Relaxed point defects in TaNbC2 (R-3m)

Each is one defect in a periodic cell, named by the atoms that it adds and removes. Nearby atoms may have rearranged, and its site needn't be the most stable one. Unless it was free, the lattice is the bulk crystal's, which may come from another functional.

Yb in place of one Ta atom (C30Nb15Ta14Yb), relaxed in r2SCAN:
60
Lattice="-4.743 -8.215 0 4.743 -6.3895 -5.167 7.9049 0.9128 5.167" pbc="T T T"
C 1.637 -13.658 -3.857
C 3.167 -10.956 -3.895
C 4.738 -8.278 -3.853
Nb 3.178 -12.773 -2.562
Nb 4.75 -10.057 -2.566
Nb -1.557 -10.047 -2.596
Nb 1.596 -10.044 -2.575
Nb 0 -7.302 -2.584
Nb 3.154 -7.303 -2.579
Nb 6.317 -7.3 -2.589
Nb 4.748 -4.565 -2.586
C 1.585 -11.87 -1.267
C 4.75 -11.87 -1.253
C -3.109 -9.158 -1.32
C 0.002 -9.128 -1.275
C 3.166 -9.128 -1.264
C 6.327 -9.125 -1.267
C -1.575 -6.383 -1.273
C 1.579 -6.386 -1.266
C 4.744 -6.39 -1.263
C 7.904 -6.392 -1.267
C -0.014 -3.653 -1.265
C 3.16 -3.653 -1.274
Ta 3.16 -10.954 0.01
Ta 6.324 -10.964 -0.001
Ta -1.587 -8.219 -0.005
Ta 1.577 -8.22 -0.004
Ta 4.741 -8.22 -0.004
Ta 7.905 -8.214 -0.004
Ta -0.001 -5.478 0.004
Ta 3.164 -5.472 0.004
Ta 6.328 -5.472 0.004
Ta 9.492 -5.473 0.005
Ta -1.578 -2.735 0.001
Ta 1.581 -2.728 0.001
Ta 4.745 -2.738 -0.01
Yb 0 0 0
C 4.745 -10.038 1.274
C 7.919 -10.039 1.265
C 0 -7.299 1.267
C 3.161 -7.302 1.263
C 6.326 -7.306 1.266
C 9.48 -7.309 1.273
C 1.578 -4.566 1.267
C 4.739 -4.563 1.264
C 7.903 -4.564 1.275
C 11.014 -4.534 1.32
C 3.155 -1.822 1.253
C 6.32 -1.821 1.267
Nb 3.157 -9.127 2.586
Nb 1.588 -6.391 2.589
Nb 4.751 -6.389 2.579
Nb 3.155 -3.634 2.566
Nb 6.309 -3.648 2.575
Nb 9.462 -3.644 2.596
Nb 4.727 -0.919 2.562
C 3.167 -5.413 3.853
C 4.738 -2.735 3.895
C 6.268 -0.034 3.857
Ta 4.74 -4.568 5.166

Yb in place of one Nb atom (C30Nb14Ta15Yb), relaxed in r2SCAN:
60
Lattice="-4.743 -8.215 0 4.743 -6.3895 -5.167 7.9049 0.9128 5.167" pbc="T T T"
Ta 1.583 -11.866 -5.163
Ta 3.168 -9.13 -5.16
Ta 4.74 -6.39 -5.157
C 1.581 -13.692 -3.887
C 3.166 -10.954 -3.895
C 4.744 -8.217 -3.894
Nb 3.164 -12.775 -2.582
Nb -1.579 -10.045 -2.584
Nb 1.58 -10.04 -2.588
Nb 4.743 -10.041 -2.579
Nb 0.01 -7.306 -2.59
Nb 3.16 -7.306 -2.585
Nb 6.327 -7.307 -2.587
Nb 1.584 -4.566 -2.582
Nb 4.739 -4.559 -2.58
C 1.58 -11.864 -1.273
C 4.742 -11.866 -1.263
C -0.007 -9.124 -1.286
C 3.158 -9.127 -1.272
C 6.327 -9.128 -1.266
C 1.58 -6.389 -1.271
C 4.743 -6.39 -1.28
C 7.909 -6.392 -1.27
C 0.004 -3.653 -1.264
C 3.16 -3.651 -1.27
C -3.166 -9.173 -1.234
C -1.541 -6.365 -1.236
Ta 3.156 -10.951 -0.007
Ta 6.309 -10.947 0.011
Ta -1.581 -8.216 0.001
Ta 1.57 -8.218 -0.011
Ta 4.741 -8.215 -0.004
Ta 7.919 -8.221 -0.011
Ta 0.011 -5.473 0.011
Ta 3.162 -5.476 -0.001
Ta 6.327 -5.476 -0.01
Ta 9.486 -5.477 0
Ta 1.586 -2.752 0.011
Ta 4.738 -2.725 -0.011
C 3.122 -7.327 1.236
C 6.361 -7.324 1.23
C 4.747 -4.519 1.234
C 4.729 -10.04 1.273
C 7.902 -10.04 1.266
C 0.001 -7.303 1.271
C 9.487 -7.303 1.263
C 1.588 -4.568 1.286
C 7.909 -4.559 1.264
C 11.063 -4.562 1.27
C 3.164 -1.826 1.27
C 6.32 -1.823 1.264
Nb 3.156 -9.136 2.586
Nb 1.571 -6.386 2.59
Yb 4.743 -6.389 2.584
Nb 3.16 -3.646 2.584
Nb 6.33 -3.643 2.581
Nb 4.74 -0.911 2.582
C 3.125 -5.455 3.937
C 4.757 -2.739 3.894
C 6.32 -0.005 3.903

Yb in place of one C atom (C29Nb15Ta15Yb), relaxed in r2SCAN:
60
Lattice="-4.743 -8.215 0 4.743 -6.3895 -5.167 7.9049 0.9128 5.167" pbc="T T T"
C 3.163 -10.955 -3.891
C 1.555 -13.71 -3.825
C 4.747 -8.189 -3.837
C 3.187 -5.49 -3.822
Nb 6.729 -7.527 -2.654
Nb 3.137 -12.786 -2.561
Nb -0.023 -12.354 -2.641
Nb 1.619 -10.062 -2.568
Nb 4.724 -9.998 -2.569
Nb 2.761 -7.481 -2.645
Nb 1.604 -4.578 -2.564
Yb 4.773 -6.432 -2.115
C 4.744 -11.867 -1.263
C 6.33 -9.155 -1.258
C 7.939 -6.384 -1.261
C 1.599 -11.858 -1.242
C -3.167 -9.113 -1.236
C -0.004 -9.115 -1.248
C 3.156 -9.133 -1.234
C -1.596 -6.391 -1.239
C 1.528 -6.382 -1.229
C -0.002 -3.648 -1.246
C 3.146 -3.627 -1.249
Ta 6.303 -10.954 -0.028
Ta 3.159 -10.949 0.011
Ta -1.584 -8.2 -0.004
Ta 1.591 -8.215 0.015
Ta 7.904 -8.214 0.011
Ta -3.149 -5.482 -0.004
Ta -0.004 -5.48 0.042
Ta 9.469 -5.462 -0.025
Ta 1.585 -2.762 -0.016
Ta 4.757 -2.744 0.009
Ta 4.724 -8.296 0.129
Ta 3.102 -5.449 0.111
Ta 6.391 -5.429 0.103
C 7.886 -9.931 1.211
C 9.378 -7.346 1.206
C 3.288 -1.885 1.199
C 4.738 -10.048 1.289
C 0.003 -7.302 1.285
C 3.154 -7.304 1.286
C 6.298 -7.289 1.274
C 1.574 -4.566 1.289
C 4.761 -4.576 1.279
C 7.908 -4.556 1.29
C 6.343 -1.83 1.286
Nb 3.18 -9.112 2.614
Nb 6.279 -9.059 2.615
Nb 1.592 -6.4 2.606
Nb 4.712 -6.387 2.586
Nb 7.821 -6.386 2.611
Nb 3.21 -3.712 2.6
Nb 6.328 -3.661 2.604
Nb 4.824 -0.892 2.591
C 3.167 -5.484 3.928
C 4.763 -2.747 3.901
C 6.33 0 3.924
Ta 6.322 -1.835 5.162
Ta 7.906 0.903 5.155
